Relaxed structures: P6/mmm YGa2(11-20) on P63/mmc Mg3BN3(10-10)

4 cells of YGa2(11-20) on 2 of Mg3BN3(10-10), with [1-100] along [1-210]; the film is strained by −2.4% and −2.8% in the plane and +1.7% along its normal. The learned potential PET-MAD placed the film on the substrate, for up to three pairs of terminations. DFT then relaxed up to 6 Å on each side of the interface, with the rest of the substrate held and the rest of the film rigid, and the same atoms of each slab alone.

The interface (24 B, 48 Ga, 72 Mg, 72 N and 24 Y atoms), relaxed in r2SCAN+rVV10:
240
Lattice="7.0422 0 0 0 15.99 0 0 0 43.2" pbc="T T F"
Mg 3.517 2.034 6.614
Mg 7.038 2.034 6.614
N 3.517 3.999 6.617
N 7.038 3.999 6.617
Mg 3.52 5.965 6.623
Mg 7.041 5.965 6.623
N 1.758 1.241 7.407
N 5.279 1.241 7.407
N 1.761 6.767 7.407
N 5.282 6.767 7.407
Mg 1.758 3.993 7.544
Mg 5.279 3.993 7.544
B 1.76 8.129 7.473
B 5.281 8.129 7.473
B 1.76 15.868 7.477
B 5.281 15.868 7.477
N 1.76 9.441 7.622
N 5.281 9.441 7.622
N 1.761 14.557 7.624
N 5.282 14.557 7.624
Mg 1.76 11.977 7.688
Mg 5.281 11.977 7.688
N -0.001 11.991 8.534
N 3.52 11.991 8.534
Mg 0 14.053 8.547
Mg 3.522 14.053 8.547
Mg 0 9.927 8.557
Mg 3.521 9.927 8.557
Mg 1.759 1.943 9.516
Mg 5.28 1.943 9.516
Mg 1.761 6.052 9.515
Mg 5.282 6.052 9.515
N 1.76 3.998 9.566
N 5.281 3.998 9.566
N 0.001 1.329 10.548
N 3.522 1.329 10.548
N 0.001 6.664 10.548
N 3.522 6.664 10.548
Mg 0 3.997 10.573
Mg 3.521 3.997 10.573
B 3.52 8.004 10.578
B 7.041 8.004 10.578
N 0.001 9.34 10.608
N 3.522 9.34 10.608
Mg 0.001 11.994 10.589
Mg 3.522 11.994 10.589
N 0 14.641 10.604
N 3.521 14.641 10.604
B 3.52 15.978 10.575
B 7.041 15.978 10.575
Mg 1.761 9.959 11.587
Mg 5.282 9.959 11.587
N 1.761 11.992 11.587
N 5.282 11.992 11.587
Mg 1.761 14.026 11.587
Mg 5.282 14.026 11.587
Mg 0 1.964 12.603
Mg 3.521 1.964 12.603
N 0 3.997 12.603
N 3.521 3.997 12.603
Mg 0 6.031 12.603
Mg 3.521 6.031 12.603
B 1.761 0 13.62
B 5.282 0 13.62
N 1.761 1.339 13.62
N 5.282 1.339 13.62
Mg 1.761 3.997 13.62
Mg 5.282 3.997 13.62
N 1.761 6.655 13.62
N 5.282 6.655 13.62
B 1.761 7.995 13.62
B 5.282 7.995 13.62
N 1.761 9.334 13.62
N 5.282 9.334 13.62
Mg 1.761 11.992 13.62
Mg 5.282 11.992 13.62
N 1.761 14.65 13.62
N 5.282 14.65 13.62
Mg 0 9.959 14.636
Mg 3.521 9.959 14.636
N 0 11.992 14.636
N 3.521 11.992 14.636
Mg 0 14.026 14.636
Mg 3.521 14.026 14.636
Mg 1.761 1.964 15.652
Mg 5.282 1.964 15.652
N 1.761 3.997 15.652
N 5.282 3.997 15.652
Mg 1.761 6.031 15.652
Mg 5.282 6.031 15.652
B 0 0 16.669
B 3.521 0 16.669
N 0 1.339 16.669
N 3.521 1.339 16.669
Mg 0 3.997 16.669
Mg 3.521 3.997 16.669
N 0 6.655 16.669
N 3.521 6.655 16.669
B 0 7.995 16.669
B 3.521 7.995 16.669
N 0 9.334 16.669
N 3.521 9.334 16.669
Mg 0 11.992 16.669
Mg 3.521 11.992 16.669
N 0 14.65 16.669
N 3.521 14.65 16.669
Mg 1.761 9.959 17.685
Mg 5.282 9.959 17.685
N 1.761 11.992 17.685
N 5.282 11.992 17.685
Mg 1.761 14.026 17.685
Mg 5.282 14.026 17.685
Mg 3.538 1.966 18.694
Mg 7.027 1.956 18.719
N 0.002 3.995 18.728
N 3.523 3.998 18.713
Mg 0.017 6.031 18.739
Mg 3.508 6.022 18.688
B 5.258 0.002 19.718
B 1.778 0.062 19.718
N 5.253 1.339 19.721
N 1.792 1.4 19.731
N 5.243 6.635 19.727
N 1.801 6.699 19.712
B 1.794 8.033 19.709
B 5.253 7.97 19.71
N 5.261 9.314 19.694
N 1.79 9.376 19.707
Mg 1.784 11.927 19.715
Mg 5.255 12.008 19.715
N 5.255 14.647 19.702
N 1.775 14.708 19.689
Mg 1.77 3.913 19.755
Mg 5.277 4.013 19.756
Mg 0.013 14.024 20.573
Mg 3.546 9.932 20.725
Mg 7.027 9.932 20.667
N 7.04 11.968 20.695
N 3.52 11.998 20.808
Mg 3.494 14.066 20.761
Mg 1.866 6.055 21.749
Mg 1.688 1.956 21.845
Mg 5.367 1.956 21.8
N 1.782 4.004 21.818
N 5.276 4.003 21.818
Mg 5.177 6.056 21.799
N 0.001 1.048 22.414
N 0.01 6.527 22.532
B 0.014 7.841 22.621
N 0.015 9.203 22.585
N 7.02 14.381 22.63
B 7.03 15.744 22.562
Mg 7.038 12.205 22.688
N 3.485 14.818 22.745
Mg 3.53 3.785 22.821
Mg 0.009 4.353 22.8
N 3.55 9.452 22.827
Mg 3.527 11.799 22.817
B 3.516 0.175 22.932
N 3.499 6.755 22.942
B 3.529 8.094 22.941
N 3.547 1.515 23.008
Mg 1.62 9.857 23.635
Mg 5.25 14.135 23.631
Mg 5.488 9.85 23.699
Mg 1.716 14.148 23.69
N 1.766 11.992 23.866
N 5.278 11.977 23.872
Y 3.417 6.151 25.389
Y 3.59 1.893 25.538
Ga 1.239 3.734 25.484
Ga 5.76 4.27 25.497
Ga 1.219 0.004 25.729
Ga 5.798 7.995 25.739
Ga 1.179 11.837 25.736
Ga 5.843 12.26 25.735
Ga 1.191 8.293 25.789
Ga 5.826 15.691 25.781
Y 3.561 9.93 26.149
Y 3.462 14.096 26.257
Y 0 2.026 27.833
Ga 4.719 3.945 27.77
Ga 2.302 4.093 27.755
Y 7.025 6.01 27.826
Ga 4.715 0.164 27.942
Ga 2.32 7.863 27.928
Ga 2.318 11.997 27.939
Ga 4.712 11.956 27.935
Ga 2.302 0.114 27.968
Ga 4.716 7.945 27.957
Y 7.019 9.978 28.018
Y 0.011 14.023 28.026
Ga 5.845 0.038 30.049
Y 3.518 2.062 30.04
Ga 1.187 4.026 29.975
Ga 5.841 4.014 29.979
Y 3.506 5.974 30.042
Ga 1.183 7.989 30.043
Ga 1.181 12.005 30.041
Ga 5.841 12.006 30.04
Ga 1.172 0.066 30.058
Ga 5.852 7.954 30.052
Y 3.515 9.973 30.064
Y 3.508 14.036 30.061
Ga 2.318 0.02 32.155
Ga 4.707 0.016 32.154
Y 7.035 2.015 32.169
Ga 2.318 4.017 32.155
Ga 4.707 4.014 32.154
Y 7.035 6.012 32.169
Ga 2.318 8.015 32.155
Ga 4.707 8.011 32.154
Y 7.035 10.01 32.169
Ga 2.318 12.012 32.155
Ga 4.707 12.009 32.154
Y 7.035 14.007 32.169
Ga 1.211 0.014 34.317
Ga 5.81 0.012 34.32
Y 3.512 2.012 34.303
Ga 1.211 4.011 34.317
Ga 5.81 4.01 34.32
Y 3.512 6.009 34.303
Ga 1.211 8.009 34.317
Ga 5.81 8.007 34.32
Y 3.512 10.007 34.303
Ga 1.211 12.006 34.317
Ga 5.81 12.005 34.32
Y 3.512 14.004 34.303
Y 7.035 2.012 36.33
Y 7.035 6.01 36.33
Y 7.035 10.007 36.33
Y 7.035 14.005 36.33
Ga 2.269 0.017 36.612
Ga 4.753 0.015 36.614
Ga 2.269 4.015 36.612
Ga 4.753 4.013 36.614
Ga 2.269 8.012 36.612
Ga 4.753 8.01 36.614
Ga 2.269 12.01 36.612
Ga 4.753 12.008 36.614

The strained slab of P6/mmm YGa2(11-20) alone (48 Ga and 24 Y atoms), relaxed in r2SCAN+rVV10:
72
Lattice="7.0422 0 0 0 15.99 0 0 0 25.6" pbc="T T F"
Ga 1.17 0.509 7.283
Ga 1.169 3.537 7.283
Ga 5.854 4.51 7.283
Ga 5.855 7.532 7.285
Ga 1.171 8.504 7.281
Ga 1.17 11.533 7.284
Ga 5.853 12.503 7.283
Ga 5.854 15.527 7.284
Y 3.709 2.024 7.587
Y 3.313 6.023 7.587
Y 3.708 10.02 7.586
Y 3.313 14.017 7.587
Ga 2.29 0.022 9.573
Ga 4.734 0.029 9.574
Ga 2.291 4.026 9.572
Ga 4.734 4.02 9.572
Ga 2.29 8.018 9.573
Ga 4.734 8.025 9.573
Ga 2.291 12.021 9.574
Ga 4.734 12.014 9.573
Y 6.982 2.024 9.756
Y 0.043 6.023 9.757
Y 6.982 10.02 9.754
Y 0.043 14.017 9.755
Ga 1.193 0.049 11.762
Ga 5.832 0.004 11.762
Y 3.534 2.026 11.757
Ga 1.193 4.001 11.761
Ga 5.831 4.048 11.761
Y 3.489 6.024 11.757
Ga 1.193 8.045 11.762
Ga 5.832 7.999 11.762
Y 3.534 10.021 11.757
Ga 1.193 11.996 11.762
Ga 5.832 12.043 11.762
Y 3.49 14.018 11.757
Ga 2.317 0.032 13.885
Ga 4.707 0.029 13.884
Y 7.034 2.027 13.899
Ga 2.317 4.03 13.885
Ga 4.707 4.026 13.884
Y 7.034 6.025 13.899
Ga 2.317 8.027 13.885
Ga 4.707 8.024 13.884
Y 7.034 10.022 13.899
Ga 2.317 12.025 13.885
Ga 4.707 12.021 13.884
Y 7.034 14.02 13.899
Ga 1.211 0.027 16.047
Ga 5.81 0.025 16.05
Y 3.511 2.024 16.033
Ga 1.211 4.024 16.047
Ga 5.81 4.022 16.05
Y 3.511 6.022 16.033
Ga 1.211 8.022 16.047
Ga 5.81 8.02 16.05
Y 3.511 10.019 16.033
Ga 1.211 12.019 16.047
Ga 5.81 12.017 16.05
Y 3.511 14.017 16.033
Y 7.035 2.025 18.06
Y 7.035 6.022 18.06
Y 7.035 10.02 18.06
Y 7.035 14.017 18.06
Ga 2.268 0.03 18.342
Ga 4.753 0.028 18.344
Ga 2.268 4.027 18.342
Ga 4.753 4.025 18.344
Ga 2.268 8.025 18.342
Ga 4.753 8.023 18.344
Ga 2.268 12.022 18.342
Ga 4.753 12.02 18.344
